Relaxed point defects in BCuTe2 (Pna21)

Each is one defect in a periodic cell, named by the atoms that it adds and removes. Nearby atoms may have rearranged, and its site needn't be the most stable one. Unless it was free, the lattice is the bulk crystal's, which may come from another functional.

One Te vacancy (B16Cu16Te31, charge +2), loosely relaxed in r2SCAN:
63
Lattice="-6.7159 -7.951 6.4912 6.7159 -7.951 6.4912 -6.7159 7.951 6.4912" pbc="T T T"
Te 0.691 -2.906 2.513
B -0.481 -1.035 3.143
Te -0.058 -0.931 5.405
Te -3.664 -2.938 5.605
Te -4.103 -6.757 5.718
Te 2.635 -6.87 5.776
Te -0.707 -5.128 5.792
Te -4.04 1.186 5.794
B -6.303 -6.904 6.439
B 0.453 -6.984 6.49
B 3.808 -5.02 6.49
B -2.894 -4.908 6.46
Cu -6.049 -2.947 6.528
Cu -2.348 -0.69 6.527
B -6.201 1.011 6.535
B -2.981 3.095 6.473
Cu -6.161 4.989 6.488
Cu 0.59 -3.092 6.563
B -0.672 0.725 6.683
Te -6.329 -7.074 8.759
Te 0.435 -7.1 8.792
Te -2.904 -4.823 8.782
Te 3.764 -4.828 8.808
Te -6.285 0.842 8.827
Te -2.953 3.11 8.789
Te 4.049 -9.026 9.027
Te 0.737 -10.844 9.077
Te -2.622 -9.11 9.085
Te -6.019 -2.904 9.067
Te 0.695 -2.852 9.055
Te -2.644 -1.105 9.057
Cu -3.912 -7.043 9.25
B -3.835 -10.952 9.721
B -0.413 -8.974 9.718
Cu -0.575 -4.963 9.7
B -3.804 -2.966 9.711
B -7.181 -1.031 9.749
Cu -3.961 0.99 9.749
B 2.928 -10.867 9.769
Cu 2.76 -6.934 9.769
Cu -7.346 -4.995 9.783
B -0.469 -1.004 9.777
Cu -7.293 2.944 9.786
Te -3.82 -11.136 12.035
Te -0.343 -8.777 12.026
Te -3.827 -3.165 12.041
Te -10.555 -3.007 12.044
Te -7.172 -0.916 12.074
Te -0.486 -0.855 12.06
Te -0.647 -5.112 12.22
Te -0.712 -12.987 12.28
Te -7.551 -5.162 12.302
Cu -2.838 -1.006 12.992
Cu -9.524 -0.873 13.035
Cu -2.428 -9.416 13.089
B -2.482 -4.468 13.147
Cu -6.16 -3.048 13.053
Te -6.41 -7.114 15.225
Te -2.883 -4.785 15.288
Te -2.654 -9.053 15.506
Cu -3.98 -6.951 16.129
B -3.838 -10.896 16.217
Cu -7.333 -4.979 16.243

One Te vacancy (B16Cu16Te31, charge -2), loosely relaxed in r2SCAN:
63
Lattice="-6.7159 -7.951 6.4912 6.7159 -7.951 6.4912 -6.7159 7.951 6.4912" pbc="T T T"
Te 0.756 -2.762 2.592
Te -2.558 -1.07 2.626
B -0.369 -0.786 3.392
Te -3.737 -3.095 5.564
Te -0.395 -0.872 5.651
Te 2.718 -6.852 5.818
Te -0.659 -5.061 5.809
Te -4.036 1.111 5.797
Te -4.029 -6.808 5.852
B 0.506 -6.934 6.468
B -2.85 -4.962 6.521
B 3.884 -4.956 6.458
Cu -6.068 -2.946 6.531
Cu -2.741 -0.976 6.549
B -6.231 1.032 6.48
B -2.848 2.968 6.465
Cu -6.066 5.017 6.546
B -6.21 -6.799 6.623
Cu 0.658 -2.988 6.555
Cu -6.543 -7.403 8.497
Te 0.426 -7.074 8.795
Te -3.063 -4.947 8.83
Te 3.885 -4.897 8.787
Te -6.253 0.861 8.811
Te -2.895 3.084 8.786
Te 0.744 -10.81 9.036
Te -2.669 -8.999 9.115
Te -5.974 -2.923 9.062
Te 0.728 -2.914 9.075
Te -2.608 -1.123 9.064
B -3.762 -10.917 9.699
B 2.954 -10.9 9.727
B -0.455 -8.971 9.699
Cu -7.187 -5.204 9.694
B -3.76 -2.992 9.731
B -7.162 -1.037 9.718
Cu 2.753 -6.959 9.753
Cu -0.698 -4.994 9.759
B -0.411 -1.01 9.755
Cu -3.916 0.974 9.774
Cu -7.245 3.036 9.752
Te -3.75 -11.04 12.043
Te -0.386 -8.801 12.043
Te -7.129 -0.863 12.048
Te -10.447 -3.096 12.055
Te -3.73 -3.087 12.07
Te -0.329 -0.78 12.071
Te -0.654 -12.97 12.25
Te -4.046 -6.804 12.178
Te -7.363 -5.118 12.26
Te -0.678 -5.046 12.306
Cu -2.744 -8.88 12.973
B -6.169 -6.951 13.012
B -2.887 -4.998 12.987
Cu -6.087 -2.986 12.989
Cu -9.447 -0.974 13.076
Cu -2.65 -0.996 13.066
Te -6.218 -7.084 15.319
Te -2.891 -4.853 15.317
Te -2.643 -9.07 15.523
B -3.756 -10.973 16.22
Cu -7.285 -4.957 16.225
Cu -3.893 -6.96 16.318

One Te vacancy (B16Cu16Te31, charge -1, atomic moments summing to 0.7 μB), loosely relaxed in r2SCAN:
63
Lattice="-6.7159 -7.951 6.4912 6.7159 -7.951 6.4912 -6.7159 7.951 6.4912" pbc="T T T"
Te 0.753 -2.787 2.558
Te -2.56 -1.069 2.596
B -0.375 -0.887 3.315
Te -3.736 -3.089 5.568
Te -0.385 -0.876 5.592
Te 2.706 -6.852 5.808
Te -0.665 -5.057 5.819
Te -4.034 1.108 5.801
Te -4.029 -6.824 5.873
B 0.5 -6.93 6.48
B -2.857 -4.954 6.532
B 3.871 -4.967 6.464
Cu -6.076 -2.964 6.515
Cu 0.666 -2.977 6.543
Cu -2.719 -0.973 6.538
B -6.228 1.02 6.485
B -2.842 2.964 6.473
Cu -6.083 4.991 6.515
B -6.212 -6.851 6.587
Cu -6.542 -7.3 8.557
Te 0.427 -7.07 8.805
Te -3.073 -4.952 8.834
Te 3.866 -4.894 8.788
Te -6.245 0.876 8.816
Te -2.885 3.089 8.796
Te 0.75 -10.805 9.045
Te -5.96 -2.883 9.047
Te -9.353 -1.116 9.039
Te -2.667 -9.006 9.116
Te 0.734 -2.919 9.068
Te -2.604 -1.121 9.06
B -3.763 -10.922 9.711
B 2.957 -10.912 9.739
B -0.454 -8.968 9.71
Cu -7.219 -5.046 9.727
B -3.751 -2.992 9.733
B -7.158 -1.017 9.726
B -0.405 -1.017 9.747
Cu 2.756 -6.964 9.76
Cu -0.703 -4.991 9.758
Cu -3.907 0.975 9.768
Cu -7.256 3.023 9.769
Te -0.389 -8.813 12.049
Te -3.734 -11.038 12.05
Te -10.448 -3.105 12.064
Te -3.732 -3.085 12.068
Te -7.127 -0.858 12.053
Te -0.348 -0.805 12.063
Te -4.051 -6.804 12.179
Te -0.66 -12.999 12.28
Te -7.353 -5.109 12.274
Te -0.677 -5.064 12.303
Cu -2.745 -8.87 12.983
B -6.171 -6.96 13.009
B -2.886 -4.999 12.978
Cu -6.082 -2.977 12.996
Cu -2.671 -0.987 13.041
Cu -9.44 -0.99 13.081
Te -6.212 -7.088 15.321
Te -2.885 -4.848 15.311
B -3.757 -10.967 16.23
Cu -7.268 -4.963 16.24
Cu -3.888 -6.961 16.323

One Cu vacancy (B16Cu15Te32, charge -1), relaxed in r2SCAN:
63
Lattice="-6.7159 -7.951 6.4912 6.7159 -7.951 6.4912 -6.7159 7.951 6.4912" pbc="T T T"
Te 0.705 -2.881 2.551
B -0.447 -0.991 3.211
Te -3.782 -3.1 5.546
Te -0.408 -0.868 5.542
Te -4.053 -6.845 5.79
Te 2.653 -6.846 5.794
Te -0.709 -5.077 5.799
Te -4.062 1.102 5.791
B -6.254 -6.945 6.504
B 0.454 -6.944 6.472
B -2.901 -4.964 6.499
B 3.82 -4.976 6.473
Cu -6.111 -2.982 6.512
Cu 0.614 -2.985 6.505
Cu -2.736 -0.995 6.501
B -6.262 1.004 6.464
B -2.894 2.971 6.466
Cu -6.101 4.972 6.512
Te -6.162 -7.12 8.807
Te 0.403 -7.081 8.796
Te -3.056 -4.901 8.806
Te 3.811 -4.856 8.797
Te -6.302 0.87 8.79
Te -2.932 3.098 8.787
Te 0.711 -10.826 9.039
Te 4.068 -9.043 9.032
Te -6.016 -2.865 9.043
Te 0.687 -2.897 9.04
Te -2.652 -1.092 9.032
Te -2.681 -9.005 9.105
B -3.796 -10.909 9.694
B 2.909 -10.918 9.715
B -0.476 -8.981 9.701
Cu 2.738 -6.953 9.749
Cu -7.274 -5.033 9.734
Cu -0.705 -4.986 9.745
B -3.8 -2.964 9.695
B -7.191 -1.007 9.711
B -0.457 -1.009 9.716
Cu -3.971 0.996 9.752
Cu -7.327 2.98 9.758
Te -3.773 -11.052 12.03
Te -0.43 -8.828 12.037
Te -10.485 -3.091 12.041
Te -3.769 -3.096 12.027
Te -7.155 -0.871 12.041
Te -0.415 -0.865 12.041
Te -4.086 -6.801 12.178
Te -0.7 -13.037 12.287
Te -7.415 -5.078 12.277
Te -0.708 -5.075 12.285
Cu -2.793 -8.882 12.956
B -6.226 -6.938 12.959
B -2.917 -4.996 12.957
Cu -6.096 -2.979 12.997
Cu -2.744 -0.993 12.995
Cu -9.466 -0.987 13.069
Te -6.285 -7.086 15.281
Te -2.937 -4.851 15.282
Te -2.674 -9.05 15.504
B -3.818 -10.932 16.203
Cu -7.322 -4.975 16.248
Cu -3.965 -6.956 16.25

One B vacancy (B15Cu16Te32, charge -3), relaxed in r2SCAN:
63
Lattice="-6.7159 -7.951 6.4912 6.7159 -7.951 6.4912 -6.7159 7.951 6.4912" pbc="T T T"
Te 0.69 -2.863 2.547
Te -2.622 -1.108 2.554
B -0.442 -0.991 3.364
Te -3.781 -3.129 5.544
Te -0.48 -0.874 5.642
Te -4.06 -6.764 5.849
Te 2.698 -6.808 5.806
Te -0.622 -5.049 5.775
Te -4.075 1.136 5.769
B 0.499 -6.933 6.439
B -2.808 -5.018 6.408
B 3.82 -4.855 6.422
Cu -6.157 -3.039 6.471
Cu 0.601 -2.965 6.519
Cu -2.839 -0.988 6.503
B -6.268 1.015 6.458
B -2.904 2.999 6.483
Cu -6.172 4.99 6.49
Te -6.342 -7.204 8.756
Te 0.428 -7.101 8.777
Te -2.938 -4.855 8.775
Te 3.812 -4.808 8.782
Te -6.293 0.846 8.783
Te -2.927 3.118 8.804
Te 0.707 -10.85 9.029
Te -2.665 -9.025 9.013
Te -6.019 -2.928 9.022
Te 0.717 -2.924 9.014
Te -2.677 -1.124 9.021
B -3.832 -10.895 9.708
B 2.901 -10.902 9.72
B -0.465 -8.978 9.7
Cu 2.774 -6.938 9.72
Cu -0.617 -4.992 9.749
B -3.819 -2.979 9.711
B -0.497 -1.126 9.746
B -7.167 -1.048 9.703
Cu -7.315 2.977 9.739
Cu -4.055 -6.939 9.762
Cu -7.275 -5.087 9.765
Cu -3.96 0.996 9.763
Te -0.322 -0.834 11.947
Te -3.839 -10.968 12.021
Te -0.391 -8.829 12.027
Te -3.762 -3.089 12.046
Te -7.103 -0.874 12.02
Te -10.508 -3.068 12.072
Te -0.77 -13.053 12.336
Te -4.068 -6.837 12.292
Te -7.426 -5.079 12.292
Te -0.713 -5.08 12.278
Cu -2.725 -8.922 12.991
B -6.262 -6.943 13.024
B -2.903 -4.974 12.971
Cu -6.093 -2.986 12.991
Cu -2.625 -0.992 12.983
Cu -9.454 -0.899 12.958
Te -6.309 -7.127 15.331
Te -2.949 -4.847 15.295
Te -2.656 -9.05 15.521
B -3.815 -10.925 16.23
Cu -3.943 -6.949 16.324
Cu -7.34 -4.967 16.325

One B vacancy (B15Cu16Te32, charge -2, atomic moments summing to 0.7 μB), loosely relaxed in r2SCAN:
63
Lattice="-6.7159 -7.951 6.4912 6.7159 -7.951 6.4912 -6.7159 7.951 6.4912" pbc="T T T"
Te 0.682 -2.866 2.561
Te -2.636 -1.11 2.567
B -0.45 -0.978 3.352
Te -3.777 -3.106 5.542
Te -0.462 -0.879 5.626
Te -4.017 -6.761 5.843
Te 2.706 -6.842 5.806
Te -0.612 -5.056 5.778
Te -4.065 1.133 5.782
B 0.5 -6.95 6.442
B -2.808 -4.989 6.424
B 3.817 -4.918 6.452
Cu -6.139 -3.01 6.489
Cu 0.617 -2.972 6.507
Cu -2.812 -0.982 6.513
B -6.26 1.002 6.46
B -2.908 3.002 6.48
Cu -6.175 4.994 6.501
Te -6.352 -7.183 8.75
Te 0.422 -7.088 8.775
Te -2.932 -4.855 8.779
Te 3.813 -4.835 8.798
Te -6.29 0.857 8.781
Te -2.931 3.109 8.8
Te 0.697 -10.836 9.031
Te -2.676 -9.034 9.029
Te -6.02 -2.906 9.035
Te 0.713 -2.92 9.01
Te -2.679 -1.122 9.027
B -3.832 -10.909 9.708
B 2.896 -10.912 9.717
B -0.472 -8.96 9.701
Cu 2.753 -6.951 9.737
B -3.817 -2.978 9.712
B -0.499 -1.106 9.731
B -7.179 -1.026 9.7
Cu -7.325 2.973 9.742
Cu -4.063 -6.927 9.757
Cu -7.265 -5.062 9.768
Cu -0.614 -4.985 9.752
Cu -3.961 0.993 9.764
Te -0.324 -0.82 11.938
Te -3.801 -11.009 12.025
Te -0.415 -8.829 12.031
Te -3.764 -3.087 12.043
Te -7.116 -0.876 12.018
Te -10.517 -3.063 12.062
Te -0.754 -12.998 12.287
Te -4.068 -6.841 12.29
Te -7.422 -5.072 12.293
Te -0.712 -5.081 12.28
Cu -2.744 -8.931 12.999
B -6.261 -6.947 13.003
B -2.908 -4.979 12.967
Cu -6.094 -2.98 12.992
Cu -2.611 -1.02 12.995
Cu -9.445 -0.924 12.975
Te -6.308 -7.124 15.304
Te -2.954 -4.858 15.291
Te -2.673 -9.047 15.533
B -3.819 -10.93 16.222
Cu -3.966 -6.952 16.322
Cu -7.332 -4.979 16.281

One interstitial Te atom (B16Cu16Te33, charge -2), loosely relaxed in r2SCAN:
65
Lattice="-6.7159 -7.951 6.4912 6.7159 -7.951 6.4912 -6.7159 7.951 6.4912" pbc="T T T"
Te 0.745 -2.865 2.504
B -0.51 -1.08 3.255
Te -3.736 -3.21 5.529
Te -0.468 -0.946 5.6
Te 2.616 -6.729 5.836
Te -0.725 -5.119 5.83
Te -4.05 1.111 5.755
B -2.964 -5.267 6.335
B -6.274 -7.036 6.444
B -6.236 1.03 6.404
Cu -6.064 5.021 6.424
B 0.455 -6.936 6.521
B 3.905 -4.951 6.501
Cu 0.694 -3.063 6.52
Cu -6.041 -2.978 6.513
B -2.867 2.942 6.473
Cu -2.832 -1.003 6.692
Te -3.424 -5.293 8.471
Te -6.641 0.911 8.652
Te -6.23 -7.222 8.804
Te 0.41 -7.048 8.818
Te 4.106 -5.04 8.803
Te -2.905 3.154 8.796
Te 0.686 -10.856 9.048
Te -2.575 -9.091 8.973
Te 1.265 -2.985 8.984
Te -5.834 -2.886 9.042
Te -1.786 -2.938 9.032
Te -9.198 -1.267 9.042
Te 4.022 -9.107 9.086
Te -3.289 -0.289 9.227
B 2.86 -10.973 9.729
B -3.733 -10.885 9.679
B -0.418 -8.97 9.706
Cu 2.758 -6.964 9.721
B -7.05 -1.053 9.693
B -1.116 -0.762 9.7
Cu -7.027 -5.019 9.778
Cu -0.297 -4.84 9.839
Cu -7.206 3.069 9.843
Cu -3.952 -7.275 9.876
B -3.777 -2.395 9.901
Cu -4.65 1.735 9.905
Te -3.716 -11.036 12.007
Te -0.385 -8.835 12.009
Te -10.408 -3.165 12.005
Te -7.067 -0.869 12.032
Te -0.567 -0.882 11.973
Te -3.833 -3.003 12.132
Te -10.839 0.887 12.084
Te -0.632 -13.053 12.275
Te -4.054 -6.861 12.326
Te -7.391 -5.133 12.279
Te -0.676 -5.047 12.274
B -2.88 -4.941 12.938
Cu -9.404 -1.057 12.944
Cu -2.696 -8.95 13.008
B -6.286 -7.001 12.973
Cu -6.162 -3.019 13.029
Cu -2.821 -0.895 13.081
Te -6.372 -7.195 15.267
Te -2.921 -4.879 15.287
Cu -3.965 -7.137 16.069
B -3.424 -11.148 16.197
Cu -7.275 -5.039 16.236

One interstitial Te atom (B16Cu16Te33, charge -1, atomic moments summing to 0.7 μB), loosely relaxed in r2SCAN:
65
Lattice="-6.7159 -7.951 6.4912 6.7159 -7.951 6.4912 -6.7159 7.951 6.4912" pbc="T T T"
Te 0.755 -2.865 2.484
Te -2.659 -1.174 2.595
B -0.477 -1.074 3.259
Te -3.713 -3.23 5.555
Te -0.437 -0.938 5.6
Te 2.627 -6.725 5.843
Te -0.707 -5.144 5.796
Te -4.032 1.083 5.759
B -2.9 -5.269 6.392
B -6.236 1.021 6.355
Cu -6.099 4.973 6.396
B -6.262 -6.997 6.451
B 0.464 -6.958 6.518
B 3.907 -4.939 6.516
Cu 0.686 -3.084 6.512
Cu -6.016 -2.973 6.51
B -2.869 2.934 6.476
Cu -2.801 -1.037 6.737
Te -3.075 -5.36 8.6
Te -6.682 0.876 8.607
Te -6.243 -7.198 8.795
Te 0.481 -7.103 8.814
Te 4.124 -5.033 8.817
Te -2.904 3.143 8.798
Te -1.784 -2.66 8.928
Te 0.71 -10.876 9.047
Te -2.568 -9.1 8.983
Te 1.169 -3.138 8.994
Te -5.814 -2.882 9.036
Te -9.262 -1.291 9.036
Te -3.352 -0.198 9.289
Cu -0.678 -4.977 9.639
B 2.889 -10.986 9.745
B -3.728 -10.892 9.682
B -0.4 -8.995 9.696
Cu 2.822 -6.992 9.724
B -7.088 -1.085 9.679
Cu -7.004 -5 9.784
B -1.153 -0.591 9.767
Cu -7.196 3.048 9.801
Cu -3.997 -7.286 9.878
B -3.782 -2.353 9.918
Cu -4.775 1.844 9.936
Te -3.722 -11.036 12.011
Te -0.389 -8.849 11.994
Te -10.428 -3.175 12.016
Te -7.081 -0.881 12.016
Te -0.541 -0.85 11.988
Te -3.811 -3.001 12.127
Te -10.819 0.912 12.119
Te -0.715 -5.062 12.188
Te -0.637 -13.03 12.281
Te -4.06 -6.863 12.336
Te -7.39 -5.119 12.283
B -2.88 -4.951 12.941
Cu -2.7 -8.954 13.003
B -6.286 -6.984 12.978
Cu -6.144 -3.011 13.023
Cu -9.411 -1.064 12.952
Cu -2.799 -0.898 13.085
Te -6.356 -7.164 15.279
Te -2.901 -4.886 15.291
Cu -3.952 -7.125 16.096
B -3.49 -11.182 16.213
Cu -7.274 -5.02 16.25

One interstitial Cu atom (B16Cu17Te32, charge +1), loosely relaxed in r2SCAN:
65
Lattice="-6.7159 -7.951 6.4912 6.7159 -7.951 6.4912 -6.7159 7.951 6.4912" pbc="T T T"
Te 0.725 -2.894 2.546
B -0.448 -1.04 3.228
Te -3.752 -3.183 5.521
Te -0.413 -0.907 5.551
Te -4.039 1.103 5.727
Te -4.048 -6.894 5.808
Te 2.669 -6.901 5.792
Te -0.679 -5.122 5.809
B -6.26 0.959 6.437
B -6.241 -6.978 6.478
B 0.475 -6.995 6.468
B -2.874 -5.046 6.486
B 3.83 -5.027 6.465
Cu -6.101 -2.985 6.501
Cu 0.609 -3.014 6.524
Cu -2.732 -1.046 6.502
B -2.86 2.943 6.49
Cu -6.099 4.942 6.516
Cu -5.057 -0.843 7.301
Te -6.264 -7.12 8.798
Te 0.443 -7.127 8.784
Te -2.918 -4.912 8.808
Te 3.81 -4.891 8.786
Te -2.922 3.023 8.802
Te -6.351 0.851 8.853
Te 0.721 -10.879 9.032
Te -2.652 -9.117 9.044
Te 4.08 -9.114 9.024
Te 0.719 -2.925 9.048
Te -5.988 -2.888 9.064
Te -9.375 -1.16 9.061
Te -2.616 -1.176 9.059
B -3.799 -10.988 9.717
B 2.918 -10.976 9.693
B -0.444 -9.015 9.668
Cu 2.789 -7.018 9.692
B -3.782 -3.037 9.744
B -0.405 -1.044 9.724
Cu -3.978 0.9 9.737
Cu -3.941 -7.018 9.777
Cu -7.309 -5.024 9.762
Cu -0.585 -5.022 9.77
B -7.205 -1.043 9.786
Cu -7.317 3.024 9.79
Te -3.789 -11.115 12.035
Te -0.494 -8.846 11.989
Te -10.492 -3.157 12.045
Te -3.754 -3.156 12.05
Te -0.404 -0.903 12.037
Te -7.16 -0.927 12.086
Te -0.686 -13.06 12.292
Te -4.05 -6.901 12.295
Te -7.393 -5.109 12.288
Te -0.695 -5.105 12.292
Cu -2.792 -9.012 13.036
B -6.243 -6.981 12.968
B -2.886 -5.038 12.969
Cu -6.081 -3.022 13.001
Cu -9.492 -1.044 13.024
Cu -2.728 -1.035 12.993
Te -6.267 -7.116 15.286
Te -2.918 -4.91 15.285
B -3.808 -10.981 16.215
Cu -3.948 -7.005 16.27
Cu -7.304 -5.016 16.262

One interstitial B atom (B17Cu16Te32, charge +3), loosely relaxed in r2SCAN:
65
Lattice="-6.7159 -7.951 6.4912 6.7159 -7.951 6.4912 -6.7159 7.951 6.4912" pbc="T T T"
Te 0.677 -2.883 2.534
B -0.426 -0.971 3.229
Te -3.782 -3.106 5.491
Te -0.433 -0.896 5.533
Te -4.049 -6.887 5.758
Te 2.631 -6.878 5.795
Te -0.681 -5.067 5.756
Te -4.071 1.071 5.783
B -2.889 -5.012 6.318
B 0.405 -6.956 6.433
B 3.809 -5.009 6.448
B -6.263 0.938 6.436
B -6.235 -6.954 6.491
Cu -6.097 -2.99 6.502
Cu 0.613 -2.981 6.491
Cu -2.759 -1.023 6.508
B -2.906 2.937 6.456
Cu -6.103 4.978 6.498
Te -2.978 -4.736 8.678
Te -6.164 -7.067 8.828
Te 0.327 -7.126 8.796
Te 3.78 -4.89 8.761
Te -6.301 0.873 8.759
Te -2.922 3.058 8.775
Te 0.722 -10.854 9.003
Te -2.641 -9.186 8.965
Te 4.059 -9.016 9.011
Te -6.033 -2.87 9.034
Te 0.76 -2.789 8.998
Te -2.655 -1.077 9.035
B -3.832 -10.986 9.7
B 2.932 -10.919 9.672
B -0.457 -9.053 9.727
Cu -7.317 -4.993 9.732
Cu -0.559 -4.778 9.7
B -7.192 -0.996 9.682
B -0.459 -0.966 9.732
Cu -3.986 0.992 9.746
Cu -7.326 2.975 9.718
Cu -3.649 -6.993 9.795
Cu 2.706 -6.94 9.756
B -3.839 -2.899 9.767
B -1.755 -6.309 10.033
Te -3.789 -11.088 12.013
Te -0.47 -8.871 12.027
Te -10.519 -3.151 12.012
Te -7.161 -0.89 12.002
Te -0.417 -0.87 12.043
Te -3.802 -3.093 12.055
Te -0.685 -13.042 12.289
Te -4.104 -6.877 12.321
Te -7.429 -5.09 12.262
Te -0.751 -5.124 12.254
Cu -9.491 -1.035 12.947
Cu -2.794 -8.99 12.999
B -6.305 -6.963 12.958
B -2.967 -4.995 12.951
Cu -6.14 -2.996 12.974
Cu -2.741 -0.996 12.988
Te -6.319 -7.059 15.272
Te -2.939 -4.868 15.261
Te -2.666 -9.064 15.519
B -3.767 -10.948 16.197
Cu -3.981 -6.968 16.219
Cu -7.32 -4.962 16.257

One interstitial B atom (B17Cu16Te32, charge +1), loosely relaxed in r2SCAN:
65
Lattice="-6.7159 -7.951 6.4912 6.7159 -7.951 6.4912 -6.7159 7.951 6.4912" pbc="T T T"
Te 0.626 -2.887 2.56
B -0.47 -0.971 3.245
Te -3.666 -3.086 5.405
Te -0.459 -0.852 5.558
Te -4.165 -6.806 5.747
Te 2.733 -6.841 5.773
Te -0.682 -5.138 5.845
Te -4.06 1.149 5.801
B 0.568 -6.942 6.447
B -6.332 -6.944 6.475
B 3.842 -4.955 6.465
Cu 0.562 -2.974 6.516
Cu -5.95 -2.918 6.456
Cu -2.814 -0.965 6.476
B -6.252 1.037 6.479
B -2.893 2.994 6.47
Cu -6.082 4.999 6.522
B -2.474 -5.764 7.04
B -2.822 -7.243 7.687
Te -6.26 -7.065 8.793
Te 0.497 -7.024 8.783
Te 3.823 -4.809 8.787
Te -6.268 0.901 8.796
Te -2.908 3.123 8.802
Te 0.711 -10.766 9.014
Te 4.081 -8.958 8.994
Te -2.861 -4.741 8.993
Te -5.979 -2.838 8.997
Te 0.727 -2.825 9.033
Te -2.637 -1.054 9.009
Te -2.567 -9.126 9.07
Cu -3.839 -6.98 9.606
B 2.879 -10.763 9.696
B -0.337 -8.881 9.728
Cu -7.27 -4.933 9.747
B -7.138 -0.984 9.692
B -0.443 -0.961 9.701
Cu -3.938 1.016 9.747
B -3.966 -11.045 9.76
Cu 2.801 -6.893 9.786
Cu -0.494 -4.928 9.81
B -3.841 -2.836 9.764
Cu -7.4 2.935 9.793
Te -3.828 -11.054 12.044
Te -0.397 -8.799 12.039
Te -10.476 -3.082 12.029
Te -0.433 -0.881 12.018
Te -7.116 -0.843 12.01
Te -3.811 -3.052 12.058
Te -4.044 -6.841 12.231
Te -0.675 -12.963 12.309
Te -7.41 -5.063 12.278
Te -0.67 -5.047 12.308
B -6.243 -6.933 12.929
B -2.881 -4.954 12.929
Cu -2.742 -8.936 12.968
Cu -6.151 -2.957 12.992
Cu -9.489 -0.957 12.998
Cu -2.729 -0.985 12.989
Te -2.964 -4.758 15.24
Te -6.276 -7.03 15.269
Te -2.617 -9.03 15.507
Cu -3.906 -6.939 16.146
B -3.786 -10.875 16.191
Cu -7.288 -4.916 16.277

One interstitial B atom (B17Cu16Te32, charge +2, atomic moments summing to 0.7 μB), loosely relaxed in r2SCAN:
65
Lattice="-6.7159 -7.951 6.4912 6.7159 -7.951 6.4912 -6.7159 7.951 6.4912" pbc="T T T"
Te 0.678 -2.882 2.528
B -0.431 -0.975 3.222
Te -3.782 -3.105 5.5
Te -0.438 -0.881 5.533
Te -4.056 -6.876 5.769
Te 2.637 -6.874 5.787
Te -0.681 -5.065 5.753
Te -4.069 1.072 5.773
B -2.876 -5.007 6.327
B 0.426 -6.946 6.422
B -6.256 0.959 6.431
B -6.242 -6.943 6.478
B 3.814 -5.009 6.453
Cu -6.096 -2.992 6.5
Cu 0.611 -2.975 6.491
Cu -2.756 -1.012 6.509
B -2.907 2.938 6.456
Cu -6.103 4.977 6.5
Te -2.998 -4.752 8.682
Te -6.163 -7.075 8.813
Te 0.354 -7.129 8.782
Te 3.792 -4.88 8.771
Te -6.302 0.861 8.753
Te -2.936 3.065 8.777
Te 0.72 -10.854 9.008
Te -2.64 -9.197 8.968
Te 4.07 -9.032 9.019
Te -6.024 -2.867 9.028
Te 0.742 -2.8 9.003
Te -2.665 -1.076 9.038
B -3.846 -10.989 9.705
B 2.92 -10.915 9.677
B -0.459 -9.048 9.718
Cu 2.725 -6.95 9.745
Cu -7.303 -4.998 9.731
Cu -0.581 -4.808 9.705
B -7.193 -1.006 9.686
B -0.472 -0.973 9.728
Cu -3.989 0.994 9.744
Cu -7.319 2.97 9.713
Cu -3.654 -7.021 9.812
B -3.838 -2.895 9.761
B -1.766 -6.343 10.059
Te -3.789 -11.091 12.016
Te -0.462 -8.86 12.026
Te -10.517 -3.148 12.014
Te -7.164 -0.881 12.006
Te -0.423 -0.871 12.042
Te -3.804 -3.091 12.052
Te -0.699 -13.037 12.28
Te -4.101 -6.87 12.319
Te -7.435 -5.089 12.26
Te -0.746 -5.1 12.272
Cu -9.491 -1.03 12.95
Cu -2.786 -8.984 12.994
B -6.301 -6.951 12.96
B -2.958 -4.989 12.952
Cu -6.143 -2.991 12.978
Cu -2.742 -0.996 12.994
Te -6.305 -7.069 15.276
Te -2.935 -4.858 15.264
Te -2.665 -9.068 15.512
B -3.782 -10.948 16.196
Cu -3.97 -6.967 16.225
Cu -7.328 -4.972 16.245

Te in place of one Cu atom (B16Cu15Te33, charge +1), relaxed in r2SCAN:
64
Lattice="-6.7159 -7.951 6.4912 6.7159 -7.951 6.4912 -6.7159 7.951 6.4912" pbc="T T T"
Te 0.751 -2.829 2.519
B -0.492 -0.979 3.221
Te -3.767 -3.056 5.547
Te -0.413 -0.837 5.549
Te -4.076 1.098 5.748
Te -4.052 -6.807 5.813
Te 2.646 -6.843 5.794
Te -0.689 -5.045 5.779
B -6.277 -6.909 6.414
B 0.454 -6.912 6.464
B 3.805 -4.981 6.465
B -2.875 -4.903 6.462
Cu -6.103 -2.963 6.494
Cu 0.605 -2.956 6.505
Cu -2.736 -0.955 6.504
B -6.26 1.028 6.453
B -2.918 2.942 6.457
Cu -6.105 4.974 6.496
Te -6.52 -7.003 8.717
Te -3.021 -4.722 8.736
Te -2.36 -9.546 8.797
Te 0.367 -7.063 8.779
Te 3.752 -4.829 8.78
Te -6.326 0.886 8.773
Te -2.952 2.942 8.782
Te 0.805 -10.855 9.017
Te 4.044 -9.031 9.028
Te 0.662 -2.877 9.027
Te -6.006 -2.809 9.015
Te -2.656 -1.033 9.022
B -3.784 -11.087 9.7
B 2.957 -10.896 9.748
B -0.321 -9.008 9.702
Cu 2.706 -6.932 9.722
Cu -0.716 -4.961 9.729
B -3.801 -2.859 9.674
B -7.191 -0.986 9.699
B -0.488 -1.008 9.734
Cu -7.342 -4.852 9.755
Cu -4.029 0.936 9.784
Cu -7.236 3.032 9.76
Te -3.978 -7.636 10.116
Te -3.794 -11.08 12.006
Te -0.416 -8.807 12.007
Te -10.513 -3.125 12.014
Te -3.777 -3.061 12.014
Te -0.431 -0.866 12.033
Te -7.111 -0.844 12.009
Te -0.718 -12.984 12.264
Te -0.702 -5.057 12.253
Te -7.435 -5.049 12.283
Te -4.051 -6.778 12.752
Cu -9.469 -0.973 12.865
Cu -2.713 -9.018 12.981
B -6.343 -6.912 13.039
B -2.837 -4.856 13.022
Cu -6.097 -2.97 12.984
Cu -2.752 -0.974 13
Te -6.33 -7.069 15.354
Te -2.863 -4.802 15.356
Te -2.671 -9.064 15.528
B -3.859 -10.919 16.194
Cu -3.967 -6.946 16.248
Cu -7.332 -4.934 16.242
